Relaxed structures from a DFT study of a regular Si-Si bond near the interface of SiO2 on Si(001)

They can include metastable forms and reference structures, such as a clean host or a free molecule. Learned potentials proposed many of the starting structures, and made any amorphous part.

A reaction's end (H8O86Si166), relaxed in r2SCAN:
260
Lattice="12.1738 0 0 0 12.1738 0 -0.3008 0.1299 29.8115" pbc="T T T"
O 5.976 6.066 0.089
Si 9.356 11.254 0.11
O 3.817 1.39 0.212
Si 2.493 8.956 0.4
Si 2.266 0.927 0.539
O 10.419 10.09 0.461
Si 4.489 5.551 0.633
Si 11.755 7.696 0.581
Si 7.112 10.567 0.627
Si 5.295 1.923 0.701
Si 11.907 3.91 0.726
Si 7.466 6.605 0.661
Si 9.563 3.27 0.887
O 9.882 0.29 1.033
H 9.492 7.614 1.542
H 9.591 6.862 1.619
Si 2.339 10.987 1.681
Si 3.525 7.339 1.823
Si 6.121 0.083 1.929
Si 1.114 2.435 1.949
Si 7.197 8.596 1.939
Si 10.935 9.455 1.908
Si 8.397 4.922 2.047
Si 12.088 5.877 1.969
Si 4.816 3.736 2.07
Si 9.667 1.392 2.228
Si 1.759 6.64 3.248
Si 5.323 8.012 3.245
Si 0.532 10.428 3.164
Si 4.182 11.566 3.152
Si 2.915 3.141 3.317
Si 9.044 9.137 3.337
Si 7.807 0.694 3.444
Si 6.626 4.273 3.424
Si 10.252 5.503 3.408
Si 11.588 1.779 3.456
Si 1.127 8.55 4.538
Si 3.548 1.224 4.567
Si 5.993 6.181 4.646
Si 4.753 9.807 4.635
Si 10.891 3.658 4.725
Si 2.362 4.921 4.72
Si 9.651 7.342 4.736
Si 8.444 10.978 4.694
Si -0.041 12.11 4.73
Si 7.203 2.48 4.802
Si 1.784 0.612 6.026
Si 5.33 1.834 6.032
Si 4.2 5.532 6.04
Si 11.518 7.969 6.009
Si 2.929 9.158 5.975
Si 6.593 10.372 6.022
Si 9.064 3.069 6.094
Si 0.533 4.305 6.063
Si 7.807 6.741 6.055
Si 10.269 11.564 6.061
Si 9.671 1.23 7.415
Si 1.15 2.455 7.382
Si 4.775 3.681 7.387
Si 8.431 4.909 7.416
Si -0.073 6.14 7.394
Si 3.566 7.356 7.382
Si 7.207 8.559 7.413
Si 10.88 9.752 7.42
Si 2.358 10.965 7.387
Si 5.982 12.195 7.391
Si 7.822 0.637 8.745
Si 11.498 1.861 8.755
Si 2.961 3.08 8.752
Si 6.601 4.277 8.761
Si 10.271 5.526 8.754
Si 1.752 6.73 8.752
Si 5.389 7.939 8.771
Si 9.043 9.145 8.777
Si 0.529 10.392 8.762
Si 4.17 11.572 8.758
Si -0.075 0.052 10.124
Si 3.563 1.246 10.102
Si 7.233 2.462 10.119
Si 10.898 3.697 10.115
Si 2.371 4.903 10.119
Si 5.986 6.095 10.139
Si 9.637 7.307 10.142
Si 1.124 8.55 10.101
Si 4.785 9.764 10.125
Si 8.434 10.996 10.109
Si 1.745 0.661 11.49
Si 5.393 1.847 11.455
Si 9.062 3.106 11.473
Si 0.567 4.281 11.481
Si 4.169 5.498 11.528
Si 7.814 6.68 11.515
Si 11.479 7.928 11.466
Si 2.948 9.138 11.452
Si 6.61 10.395 11.471
Si 10.258 11.627 11.464
Si 9.68 1.3 12.829
Si -0.034 6.104 12.82
Si 7.187 8.549 12.799
Si 10.831 9.768 12.778
Si 2.333 10.962 12.779
Si 5.996 12.224 12.837
Si 1.185 2.485 12.9
Si 4.807 3.639 12.857
Si 8.445 4.867 12.927
Si 3.531 7.349 12.865
Si 8.99 9.198 14.131
Si 0.499 10.326 14.1
Si 4.141 11.553 14.142
Si 7.829 0.749 14.169
Si 11.495 1.905 14.22
Si 10.355 5.513 14.197
Si 5.373 7.979 14.179
Si 3.05 3.013 14.295
Si 6.578 4.227 14.289
Si 1.736 6.698 14.263
Si 9.721 7.403 15.449
Si 8.369 11.067 15.447
Si -0.1 12.156 15.429
Si 5.977 6.164 15.504
Si 3.591 1.103 15.639
Si 10.925 3.714 15.647
Si 2.506 4.891 15.612
Si 1.05 8.548 15.572
Si 4.774 9.784 15.564
Si 7.153 2.393 15.758
Si 7.944 6.591 16.666
Si 10.279 11.442 16.733
Si 1.774 0.108 16.819
Si 2.829 9.357 16.834
Si 6.442 10.929 16.791
Si 8.893 3.554 16.9
Si 0.685 4.327 16.938
Si 11.25 8.466 16.902
Si 5.541 1.051 17.008
Si 4.305 5.574 17.031
O 8.294 5.064 17.148
O 10.732 9.962 17.271
O 2.322 10.826 17.339
O 0.406 5.788 17.604
H 4.795 4.351 17.735
H 10.034 0.157 17.901
O 7.846 7.624 17.926
O 1.261 0.773 18.215
O 1.042 3.361 18.209
O 3.065 8.428 18.179
O 6.889 10.163 18.187
O 9.242 3.101 18.438
O 11.349 7.849 18.412
Si 4.141 7.304 18.667
Si 11.718 6.347 18.85
Si 7.028 8.678 18.828
O 10.379 5.468 18.992
O 5.534 8.081 18.977
Si 1.588 2.101 19.059
Si 4.612 1.353 19.209
O 3.2 2.195 19.246
Si 9.677 4.151 19.605
O 4.335 12.025 19.807
O 3.712 6.719 20.145
O 5.626 2.145 20.198
O 0.43 6.326 20.181
O 7.834 8.816 20.218
O 8.403 4.643 20.439
O 0.796 1.987 20.468
O 10.769 3.424 20.511
H 2.137 11.014 20.583
O 6.067 5.719 20.798
O 10.598 0.878 21.143
O 8.008 1.477 21.071
H 2.409 7.973 21.107
O 8.725 11.15 21.127
Si 3.467 11.394 21.05
Si 11.544 2.203 21.198
Si 4.706 6.359 21.398
Si 6.56 2.034 21.514
Si 7.27 4.929 21.529
Si 8.126 9.705 21.539
Si 9.115 0.447 21.648
Si 0.545 6.936 21.669
O 4.21 10.099 21.676
O 1.72 8.037 21.777
O 6.735 3.521 22.13
O 11.321 7.638 22.058
O 3.353 0.355 22.204
O 5.074 7.705 22.201
O 4.004 5.249 22.336
O 6.726 9.836 22.324
O 9.2 9.035 22.521
O 5.872 1.072 22.634
O 0.788 5.667 22.643
Si 5.24 9.266 22.589
O 11.782 2.653 22.734
O 7.779 5.85 22.762
Si 4.346 1.136 23.206
O 3.912 2.686 23.165
O 9.97 4.575 23.2
Si 10.395 8.234 23.225
O 9.025 0.543 23.264
Si 3.88 4.23 23.588
Si 11 3.517 23.859
Si 8.954 5.653 23.859
O 9.74 7.038 24.112
Si 1.082 5.303 24.181
O 11.291 9.151 24.221
O 4.981 9.433 24.188
O 2.456 4.485 24.296
O 11.296 0.24 24.458
Si 9.846 0.938 24.59
O 4.253 0.454 24.679
O -0.095 4.333 24.745
O 5.047 4.509 24.684
O 10.095 2.526 24.756
O 1.161 6.668 25.026
O 1.701 11.997 24.956
O 4.81 7.052 25.125
O 8.38 5.103 25.256
Si 5.442 8.506 25.441
O 7.07 8.493 25.584
Si 0.224 12.161 25.6
Si 11.186 9.38 25.831
Si 3.092 12.277 25.754
O 9.059 0.444 25.889
Si 4.949 5.622 25.858
O 9.594 9.426 26.098
O -0.239 10.754 26.296
Si 1.13 7.377 26.476
O 2.275 8.52 26.511
O 0.318 1.321 26.559
O 11.877 8.138 26.625
Si 8.075 9.261 26.61
O 2.914 1.394 26.727
Si 7.751 5.072 26.737
O 6.284 5.748 26.749
O 3.32 11.005 26.719
O 3.678 5.259 26.768
O 7.455 10.746 26.81
O 4.835 8.975 26.872
O 7.457 3.553 27.186
Si 8.268 12.096 27.175
Si 3.342 9.481 27.252
Si 1.561 1.928 27.452
O 1.753 3.549 27.608
O 1.383 6.206 27.588
O 7.25 1.032 27.739
O 8.747 5.869 27.741
Si 2.476 5.006 27.808
O 8.16 8.46 28.01
Si 7.279 2.508 28.397
O 9.312 11.747 28.361
Si 8.774 7.152 28.767
O 3.055 9.395 28.846
O 1.274 1.212 28.88
H -0.164 4.262 29.126
O 5.891 2.612 29.243
O 10.336 7.451 29.21
H 6.021 10.494 29.195
O 8.561 2.766 29.344
O 3.155 5.151 29.275
O 0.706 8.459 29.786

A reaction's end (H8O86Si166), relaxed in r2SCAN:
260
Lattice="12.1738 0 0 0 12.1738 0 -0.3008 0.1299 29.8115" pbc="T T T"
Si 6.922 6.811 0.036
Si 9.346 11.225 0.121
O 3.813 1.379 0.17
H 9.066 7.106 0.424
Si 2.582 8.996 0.448
O 10.378 10.011 0.394
Si 2.263 0.922 0.516
Si 11.891 7.683 0.509
Si 7.098 10.541 0.634
Si 5.285 1.914 0.673
Si 11.921 3.884 0.725
Si 4.118 5.506 0.687
H 7.801 5.561 0.695
Si 9.598 3.194 0.895
O 9.928 0.186 1.112
Si 2.336 11.006 1.698
Si 7.166 8.483 1.839
Si 10.907 9.366 1.831
Si 6.107 0.077 1.914
Si 1.116 2.414 1.947
Si 12.098 5.879 1.929
Si 3.442 7.35 1.93
Si 4.761 3.719 2.045
Si 8.432 4.866 2.026
Si 9.68 1.334 2.256
Si 0.48 10.403 3.125
Si 5.327 7.991 3.235
Si 9.009 9.046 3.244
Si 4.173 11.573 3.159
Si 2.897 3.118 3.334
Si 10.243 5.58 3.34
Si 1.685 6.657 3.314
Si 7.788 0.678 3.435
Si 6.593 4.304 3.364
Si 11.59 1.778 3.466
Si 3.532 1.212 4.585
Si 5.977 6.178 4.644
Si 1.071 8.57 4.564
Si 4.739 9.791 4.618
Si 8.43 10.92 4.628
Si 10.861 3.692 4.669
Si 2.339 4.912 4.727
Si 9.626 7.349 4.733
Si 12.113 12.086 4.715
Si 7.182 2.496 4.756
Si 1.76 0.59 6.024
Si 5.324 1.841 6.019
Si 0.497 4.303 6.048
Si 4.183 5.524 6.037
Si 11.478 7.977 6.026
Si 2.91 9.155 5.966
Si 6.586 10.355 5.995
Si 10.235 11.541 6.026
Si 9.044 3.081 6.054
Si 7.79 6.727 6.051
Si 9.647 1.225 7.371
Si 1.117 2.444 7.365
Si 4.759 3.675 7.384
Si 8.415 4.9 7.409
Si 12.076 6.137 7.389
Si 3.547 7.352 7.374
Si 7.188 8.552 7.404
Si 10.846 9.758 7.425
Si 2.343 10.955 7.389
Si 5.98 12.189 7.365
Si 7.809 0.636 8.726
Si 11.467 1.849 8.735
Si 2.934 3.073 8.736
Si 1.733 6.723 8.746
Si 4.164 11.571 8.743
Si 6.584 4.271 8.758
Si 10.251 5.518 8.751
Si 5.37 7.935 8.764
Si 9.016 9.141 8.779
Si 0.509 10.386 8.759
Si -0.097 0.049 10.115
Si 3.546 1.242 10.09
Si 7.217 2.454 10.112
Si 10.878 3.686 10.106
Si 2.352 4.894 10.111
Si 5.97 6.091 10.134
Si 9.618 7.301 10.14
Si 1.104 8.543 10.097
Si 4.771 9.764 10.117
Si 8.414 10.997 10.104
Si 5.376 1.842 11.448
Si 2.932 9.136 11.444
Si 1.727 0.658 11.48
Si 9.044 3.099 11.47
Si 0.548 4.271 11.475
Si 4.152 5.49 11.521
Si 7.796 6.675 11.515
Si 11.461 7.919 11.465
Si 6.592 10.395 11.47
Si 10.241 11.62 11.46
Si 9.664 1.292 12.826
Si -0.051 6.095 12.82
Si 7.171 8.546 12.798
Si 10.817 9.762 12.777
Si 2.315 10.96 12.771
Si 5.977 12.222 12.838
Si 1.17 2.479 12.897
Si 4.794 3.634 12.855
Si 8.428 4.861 12.927
Si 3.516 7.344 12.857
Si 8.976 9.192 14.13
Si 0.488 10.321 14.1
Si 4.12 11.549 14.142
Si 7.813 0.748 14.169
Si 11.48 1.894 14.22
Si 10.339 5.505 14.2
Si 5.355 7.975 14.177
Si 3.038 3.005 14.292
Si 6.562 4.224 14.293
Si 1.723 6.692 14.258
Si 8.354 11.064 15.441
Si -0.111 12.148 15.434
Si 5.96 6.164 15.509
Si 9.709 7.399 15.452
Si 3.576 1.097 15.643
Si 10.907 3.701 15.649
Si 2.499 4.886 15.607
Si 1.042 8.543 15.572
Si 4.752 9.778 15.564
Si 7.141 2.393 15.765
Si 7.929 6.596 16.67
Si 10.263 11.436 16.732
Si 1.764 0.097 16.83
Si 6.423 10.93 16.778
Si 8.877 3.558 16.917
Si 0.675 4.312 16.924
Si 11.243 8.464 16.901
Si 2.817 9.343 16.851
Si 5.527 1.048 17.012
Si 4.293 5.566 17.043
O 8.278 5.07 17.153
O 10.714 9.956 17.271
O 2.309 10.815 17.352
O 0.38 5.781 17.566
H 4.788 4.336 17.732
H 10.016 0.152 17.898
O 7.83 7.632 17.929
O 1.258 0.771 18.224
O 1.045 3.361 18.203
O 3.053 8.407 18.195
O 6.863 10.168 18.177
O 11.366 7.851 18.412
O 9.221 3.123 18.462
Si 4.134 7.288 18.695
Si 11.726 6.343 18.833
Si 7.01 8.69 18.826
O 10.376 5.485 18.995
O 5.522 8.081 18.987
Si 1.59 2.104 19.061
Si 4.617 1.355 19.223
O 3.203 2.194 19.247
Si 9.68 4.172 19.622
O 4.351 12.034 19.843
O 0.477 6.293 20.138
O 5.629 2.163 20.203
O 3.733 6.707 20.188
O 7.814 8.857 20.211
O 0.806 2.001 20.473
O 10.786 3.445 20.511
O 8.432 4.674 20.489
H 2.177 11.001 20.655
O 6.1 5.754 20.834
O 8.02 1.507 21.065
H 2.441 7.979 21.097
Si 3.499 11.422 21.11
O 10.61 0.906 21.161
Si 11.559 2.229 21.208
O 8.727 11.183 21.153
Si 4.737 6.376 21.445
Si 6.57 2.054 21.516
Si 8.148 9.722 21.535
Si 7.291 4.95 21.573
Si 0.592 6.905 21.626
Si 9.123 0.484 21.663
O 1.716 8.058 21.726
O 4.268 10.165 21.782
O 11.344 7.549 22.023
O 6.741 3.536 22.145
O 3.367 0.419 22.226
O 5.082 7.737 22.231
O 4.089 5.272 22.43
O 9.265 9.022 22.44
O 6.784 9.823 22.386
O 5.896 1.084 22.637
O 0.899 5.642 22.594
O 11.802 2.696 22.738
Si 5.289 9.282 22.656
O 7.775 5.852 22.83
Si 4.382 1.16 23.238
O 9.968 4.593 23.245
Si 10.444 8.223 23.166
O 9.03 0.611 23.277
O 3.971 2.715 23.25
Si 3.942 4.256 23.684
Si 11.035 3.555 23.877
Si 8.974 5.688 23.909
O 9.77 7.077 24.102
O 11.366 9.166 24.111
Si 1.144 5.341 24.156
O 5.056 9.405 24.262
O 11.329 0.253 24.395
O 2.506 4.52 24.366
Si 9.891 0.967 24.59
O 4.304 0.441 24.695
O -0.056 4.403 24.728
O 10.165 2.548 24.792
O 5.069 4.507 24.828
O 1.235 6.749 24.932
O 1.75 12.005 24.913
O 8.436 5.196 25.343
O 4.829 7.037 25.255
Si 5.498 8.486 25.526
Si 0.261 12.161 25.531
O 7.124 8.447 25.686
Si 11.23 9.399 25.718
Si 3.123 12.264 25.75
O 9.135 0.451 25.9
O 9.633 9.478 25.939
Si 4.977 5.615 26.011
O -0.193 10.755 26.218
Si 1.153 7.399 26.411
O 0.325 1.296 26.516
O 11.903 8.159 26.515
O 2.321 8.506 26.582
Si 8.18 9.281 26.602
O 2.923 1.373 26.728
O 3.331 10.991 26.717
Si 7.831 5.136 26.836
O 7.523 10.75 26.805
O 6.339 5.766 26.866
O 4.891 8.998 26.94
O 3.734 5.248 26.972
Si 8.302 12.121 27.168
O 7.554 3.604 27.255
Si 3.388 9.486 27.298
Si 1.551 1.902 27.42
O 1.696 3.523 27.514
O 1.32 6.173 27.468
O 7.25 1.062 27.664
Si 2.374 4.978 27.81
O 8.856 5.903 27.844
O 8.459 8.552 28.017
Si 7.302 2.501 28.397
O 9.305 11.812 28.396
Si 9.088 7.248 28.765
O 1.258 1.212 28.861
O 3.155 9.43 28.901
O 10.707 7.454 28.979
H -0.175 4.226 29.118
O 5.904 2.608 29.23
H 6.038 10.506 29.175
O 8.573 2.662 29.38
O 2.748 5.076 29.386
O 5.138 6.254 29.74
O 0.83 8.493 29.79

A reaction's end (H8O86Si166), relaxed in r2SCAN:
260
Lattice="12.1738 0 0 0 12.1738 0 -0.3008 0.1299 29.8115" pbc="T T T"
O 0.958 8.322 0.007
Si 9.402 11.27 0.124
O 3.827 1.376 0.222
O 6.036 5.913 0.158
Si 2.451 8.955 0.389
Si 2.272 0.922 0.541
O 10.453 10.098 0.478
Si 11.723 7.671 0.64
Si 5.3 1.915 0.717
Si 11.925 3.906 0.74
Si 4.504 5.505 0.653
Si 7.486 6.578 0.693
Si 7.163 10.595 0.653
Si 9.579 3.285 0.903
O 9.943 0.319 1.021
Si 2.332 10.979 1.684
Si 3.542 7.336 1.796
Si 6.136 0.085 1.949
Si 7.225 8.584 1.921
Si 10.921 9.433 1.929
Si 1.129 2.429 1.957
Si 12.116 5.866 1.99
Si 4.821 3.713 2.104
Si 8.448 4.957 2.067
Si 9.688 1.399 2.229
Si 1.79 6.642 3.249
Si 5.34 8.011 3.23
Si 0.529 10.415 3.171
Si 4.186 11.557 3.152
Si 2.922 3.127 3.34
Si 9.051 9.093 3.332
Si 7.829 0.694 3.447
Si 6.657 4.28 3.421
Si 10.276 5.551 3.41
Si 11.6 1.787 3.466
Si 1.144 8.545 4.544
Si 3.555 1.209 4.578
Si 6.006 6.182 4.642
Si 4.765 9.799 4.63
Si 10.898 3.678 4.716
Si 2.377 4.922 4.727
Si 8.456 10.96 4.677
Si -0.035 12.107 4.732
Si 7.223 2.484 4.803
Si 9.669 7.347 4.767
Si 1.79 0.603 6.032
Si 5.346 1.832 6.029
Si 4.216 5.531 6.042
Si 11.539 7.972 6.025
Si 2.944 9.153 5.978
Si 6.606 10.368 6.016
Si 9.08 3.075 6.094
Si 0.54 4.31 6.062
Si 7.813 6.738 6.062
Si 10.274 11.555 6.055
Si 9.681 1.227 7.408
Si 1.157 2.454 7.379
Si 4.788 3.677 7.386
Si 8.44 4.908 7.422
Si -0.062 6.139 7.402
Si 3.579 7.353 7.385
Si 7.216 8.56 7.415
Si 10.893 9.755 7.426
Si 2.369 10.96 7.391
Si 5.996 12.192 7.387
Si 7.833 0.637 8.742
Si 2.97 3.079 8.749
Si 11.506 1.858 8.752
Si 6.61 4.274 8.765
Si 10.28 5.526 8.758
Si 1.764 6.728 8.757
Si 5.399 7.939 8.774
Si 9.053 9.145 8.779
Si 0.541 10.392 8.768
Si 4.183 11.571 8.757
Si -0.065 0.054 10.126
Si 3.572 1.245 10.1
Si 7.241 2.459 10.121
Si 10.905 3.694 10.114
Si 2.381 4.899 10.12
Si 5.995 6.094 10.14
Si 9.645 7.307 10.145
Si 1.132 8.548 10.104
Si 4.794 9.765 10.126
Si 8.444 10.997 10.109
Si 1.755 0.662 11.491
Si 5.4 1.846 11.455
Si 9.07 3.104 11.474
Si 0.575 4.278 11.48
Si 4.177 5.497 11.529
Si 7.822 6.68 11.517
Si 11.486 7.927 11.469
Si 2.956 9.138 11.454
Si 6.618 10.396 11.472
Si 10.267 11.627 11.465
Si 9.687 1.298 12.831
Si -0.027 6.102 12.821
Si 7.194 8.549 12.799
Si 10.838 9.768 12.779
Si 2.339 10.962 12.779
Si 6.003 12.224 12.838
Si 1.192 2.485 12.9
Si 4.813 3.638 12.858
Si 8.452 4.865 12.927
Si 3.538 7.348 12.866
Si 8.996 9.198 14.132
Si 0.505 10.326 14.101
Si 4.147 11.554 14.143
Si 7.836 0.748 14.17
Si 11.502 1.905 14.222
Si 10.361 5.512 14.197
Si 5.379 7.98 14.178
Si 3.056 3.013 14.296
Si 6.584 4.226 14.287
Si 1.742 6.697 14.263
Si 9.727 7.402 15.449
Si 8.374 11.067 15.45
Si -0.095 12.156 15.43
Si 5.981 6.163 15.5
Si 3.595 1.103 15.639
Si 10.929 3.714 15.649
Si 2.51 4.891 15.614
Si 1.055 8.547 15.572
Si 4.779 9.785 15.564
Si 7.157 2.393 15.757
Si 7.948 6.59 16.662
Si 10.285 11.442 16.735
Si 1.778 0.108 16.821
Si 2.834 9.358 16.832
Si 6.446 10.93 16.794
Si 8.895 3.554 16.9
Si 0.686 4.327 16.941
Si 11.255 8.465 16.903
Si 5.544 1.054 17.007
Si 4.311 5.574 17.029
O 8.296 5.064 17.146
O 10.738 9.961 17.272
O 2.326 10.826 17.338
O 0.411 5.788 17.611
H 4.801 4.352 17.736
H 10.04 0.156 17.903
O 7.847 7.625 17.92
O 1.264 0.77 18.218
O 1.036 3.358 18.21
O 3.069 8.429 18.177
O 6.891 10.162 18.191
O 9.239 3.102 18.44
O 11.351 7.848 18.413
Si 4.143 7.303 18.664
Si 7.031 8.675 18.826
Si 11.717 6.346 18.853
O 10.379 5.467 18.991
O 5.538 8.077 18.978
Si 1.583 2.1 19.062
Si 4.61 1.36 19.203
O 3.196 2.2 19.247
Si 9.673 4.152 19.606
O 4.334 12.03 19.794
O 3.708 6.717 20.138
O 5.621 2.152 20.195
O 0.421 6.325 20.19
O 7.841 8.806 20.215
O 8.4 4.648 20.44
O 0.789 1.986 20.469
O 10.762 3.423 20.514
H 2.13 11.022 20.563
O 6.058 5.712 20.799
Si 3.46 11.399 21.033
O 10.59 0.875 21.142
O 7.999 1.47 21.064
H 2.396 7.96 21.113
O 8.727 11.144 21.117
Si 11.535 2.2 21.198
Si 4.698 6.359 21.393
Si 6.555 2.034 21.51
Si 7.266 4.928 21.53
Si 8.125 9.701 21.533
Si 9.107 0.441 21.644
Si 0.532 6.927 21.682
O 4.2 10.101 21.654
O 1.721 8.013 21.797
O 6.738 3.517 22.13
O 11.313 7.641 22.068
O 3.345 0.36 22.187
O 5.07 7.708 22.189
O 3.987 5.257 22.334
O 6.718 9.841 22.304
O 9.189 9.035 22.529
O 5.861 1.074 22.628
Si 5.232 9.27 22.567
O 11.765 2.643 22.737
O 0.758 5.653 22.654
O 7.769 5.848 22.767
Si 4.333 1.144 23.192
O 3.902 2.695 23.154
O 9.961 4.575 23.206
Si 10.384 8.233 23.234
O 9.005 0.532 23.26
Si 3.866 4.237 23.585
Si 10.98 3.505 23.861
Si 8.943 5.651 23.865
O 9.726 7.037 24.119
Si 1.058 5.286 24.191
O 11.278 9.147 24.235
O 4.971 9.444 24.164
O 2.443 4.487 24.298
O 11.265 0.237 24.47
Si 9.814 0.932 24.591
O 4.231 0.463 24.664
O 5.033 4.52 24.679
O 10.061 2.521 24.751
O -0.108 4.304 24.755
O 1.668 12.032 24.933
O 1.113 6.646 25.043
O 4.799 7.065 25.123
O 8.368 5.103 25.263
Si 5.415 8.528 25.427
O 7.04 8.515 25.604
Si 0.2 12.169 25.605
Si 3.059 0.133 25.732
Si 11.169 9.382 25.844
O 9.026 0.441 25.89
Si 4.937 5.633 25.853
O 9.575 9.435 26.107
O -0.245 10.754 26.299
Si 1.1 7.375 26.482
O 2.233 8.531 26.463
O 0.295 1.324 26.573
O 11.846 8.135 26.648
Si 8.059 9.266 26.628
O 2.893 1.426 26.702
Si 7.735 5.073 26.743
O 6.27 5.756 26.749
O 3.258 11.035 26.702
O 3.664 5.272 26.762
O 4.774 9.021 26.832
O 7.445 10.751 26.848
O 7.438 3.555 27.194
Si 3.274 9.509 27.218
Si 8.269 12.097 27.199
Si 1.546 1.943 27.451
O 1.735 3.565 27.608
O 1.388 6.227 27.61
O 7.266 1.038 27.779
Si 2.475 5.015 27.815
O 8.729 5.868 27.751
O 8.151 8.454 28.022
Si 7.281 2.521 28.419
O 9.335 11.745 28.364
Si 8.732 7.138 28.792
O 2.945 9.428 28.803
O 1.284 1.223 28.881
H 5.454 8.316 28.855
H -0.148 4.276 29.143
H 6.094 10.589 29.203
O 5.893 2.615 29.263
O 3.176 5.133 29.274
O 10.259 7.418 29.327
O 8.563 2.806 29.356
H 5.136 8.427 29.513
